Relaxed structures: Pa-3 RuSe2(100) on P42/mnm GeO2(110)

1 cell of RuSe2(100) on 2 of GeO2(110), with [001] along [001]; the film is strained by +4.5% and −3.5% in the plane and −0.1% along its normal. The learned potential PET-MAD placed the film on the substrate, for up to three pairs of terminations. DFT then relaxed up to 6 Å on each side of the interface, with the rest of the substrate held and the rest of the film rigid, and the same atoms of each slab alone.

The interface (24 Ge, 48 O, 16 Ru and 32 Se atoms), relaxed in r2SCAN+rVV10:
120
Lattice="5.7505 0 0 0 6.2219 0 0 0 56" pbc="T T F"
O 2.872 0.003 7.164
O 5.748 0.003 7.164
Ge 1.435 6.22 8.239
Ge 4.31 6.22 8.239
O 1.437 1.957 8.262
O 4.312 1.957 8.262
O 1.436 4.259 8.253
O 4.311 4.259 8.253
Ge 2.874 3.109 8.549
Ge 5.749 3.109 8.549
O 0 6.217 9.604
O 2.876 6.217 9.604
O 2.875 3.111 10.346
O 5.75 3.111 10.346
O 1.437 1.223 11.53
O 4.312 1.223 11.53
O 1.438 4.997 11.534
O 4.313 4.997 11.534
Ge 0 6.221 11.476
Ge 2.875 6.221 11.476
Ge 1.437 3.11 11.585
Ge 4.313 3.11 11.585
O 0 3.111 12.742
O 2.875 3.111 12.742
O 0 0 13.432
O 2.875 0 13.432
Ge 1.438 0 14.643
Ge 4.313 0 14.643
O 1.438 1.901 14.643
O 4.313 1.901 14.643
Ge 0 3.111 14.643
Ge 2.875 3.111 14.643
O 1.438 4.321 14.643
O 4.313 4.321 14.643
O 0 0 15.853
O 2.875 0 15.853
O 0 3.111 16.544
O 2.875 3.111 16.544
Ge 0 0 17.754
Ge 2.875 0 17.754
O 1.438 1.21 17.754
O 4.313 1.21 17.754
Ge 1.438 3.111 17.754
Ge 4.313 3.111 17.754
O 1.438 5.012 17.754
O 4.313 5.012 17.754
O 0 3.111 18.964
O 2.875 3.111 18.964
O 0 0 19.654
O 2.875 0 19.654
Ge 4.314 0.002 20.841
Ge 1.438 6.22 20.841
O 1.434 1.897 20.865
O 4.319 1.899 20.86
Ge 0.002 3.116 20.894
Ge 2.877 3.106 20.894
O 1.443 4.323 20.863
O 4.31 4.325 20.864
O 2.876 0.011 22.052
O 0.001 6.211 22.052
O 0.009 3.145 22.788
O 2.882 3.079 22.79
Ge 2.891 0.033 23.899
O 4.349 1.2 23.943
O 1.474 5.026 23.939
Ge 0.016 6.193 23.899
O 1.432 1.191 24.011
O 4.307 5.035 24.009
Ge 1.431 3.108 24.058
Ge 4.308 3.117 24.057
O 5.729 2.966 25.236
O 2.855 3.25 25.236
Se 3.131 0.61 26.541
Se 0.256 5.614 26.541
Ru 5.304 1.628 27.236
Ru 2.428 4.595 27.235
Se 1.744 2.291 27.872
Se 4.619 3.933 27.872
Se 4.677 0.815 29.401
Se 1.802 5.407 29.4
Ru 2.464 1.544 30.11
Ru 5.34 4.678 30.11
Se 0.259 2.321 30.844
Se 3.134 3.901 30.843
Se 3.147 0.795 32.377
Se 0.271 5.425 32.38
Ru 5.355 1.554 33.097
Ru 2.479 4.666 33.095
Se 1.815 2.309 33.812
Se 4.691 3.902 33.811
Se 4.689 0.789 35.355
Se 1.815 5.421 35.356
Ru 2.479 1.55 36.072
Ru 5.359 4.663 36.07
Se 0.269 2.313 36.788
Se 3.149 3.906 36.789
Se 3.147 0.795 38.329
Se 0.271 5.425 38.332
Ru 5.355 1.554 39.05
Ru 2.479 4.666 39.048
Se 1.815 2.309 39.765
Se 4.691 3.902 39.764
Se 4.689 0.789 41.307
Se 1.815 5.421 41.308
Ru 2.479 1.55 42.024
Ru 5.359 4.663 42.022
Se 0.269 2.313 42.74
Se 3.149 3.906 42.741
Se 3.162 0.774 44.283
Se 0.288 5.445 44.285
Ru 5.359 1.551 45.005
Ru 2.486 4.666 45.005
Se 1.802 2.327 45.697
Se 4.678 3.892 45.697
Se 4.638 0.794 47.331
Se 1.763 5.424 47.328
Ru 2.396 1.646 47.842
Ru 5.273 4.568 47.841
Se 0.251 2.353 48.663
Se 3.124 3.865 48.663

The strained slab of Pa-3 RuSe2(100) alone (16 Ru and 32 Se atoms), relaxed in r2SCAN+rVV10:
48
Lattice="5.7505 0 0 0 6.2219 0 0 0 35.84" pbc="T T F"
Se 3.162 0.748 6.83
Se 0.287 5.476 6.83
Ru 5.303 1.479 7.625
Ru 2.429 4.744 7.625
Se 1.786 2.314 8.179
Se 4.661 3.91 8.179
Se 4.702 0.789 9.772
Se 1.827 5.435 9.771
Ru 2.506 1.561 10.478
Ru 5.382 4.663 10.478
Se 0.301 2.325 11.205
Se 3.177 3.898 11.204
Se 3.175 0.796 12.736
Se 0.298 5.426 12.739
Ru 5.383 1.555 13.457
Ru 2.507 4.667 13.455
Se 1.842 2.31 14.171
Se 4.719 3.903 14.171
Se 4.717 0.79 15.714
Se 1.843 5.422 15.715
Ru 2.507 1.551 16.431
Ru 5.387 4.664 16.429
Se 0.297 2.314 17.147
Se 3.177 3.907 17.148
Se 3.175 0.796 18.688
Se 0.298 5.426 18.691
Ru 5.383 1.555 19.409
Ru 2.507 4.667 19.407
Se 1.842 2.31 20.124
Se 4.719 3.903 20.123
Se 4.717 0.79 21.667
Se 1.843 5.422 21.668
Ru 2.507 1.551 22.383
Ru 5.387 4.664 22.382
Se 0.297 2.314 23.099
Se 3.177 3.907 23.1
Se 3.19 0.775 24.642
Se 0.316 5.446 24.644
Ru 5.387 1.552 25.364
Ru 2.513 4.667 25.364
Se 1.83 2.328 26.056
Se 4.706 3.893 26.056
Se 4.666 0.795 27.69
Se 1.791 5.425 27.687
Ru 2.424 1.647 28.201
Ru 5.301 4.569 28.2
Se 0.279 2.354 29.022
Se 3.152 3.866 29.022
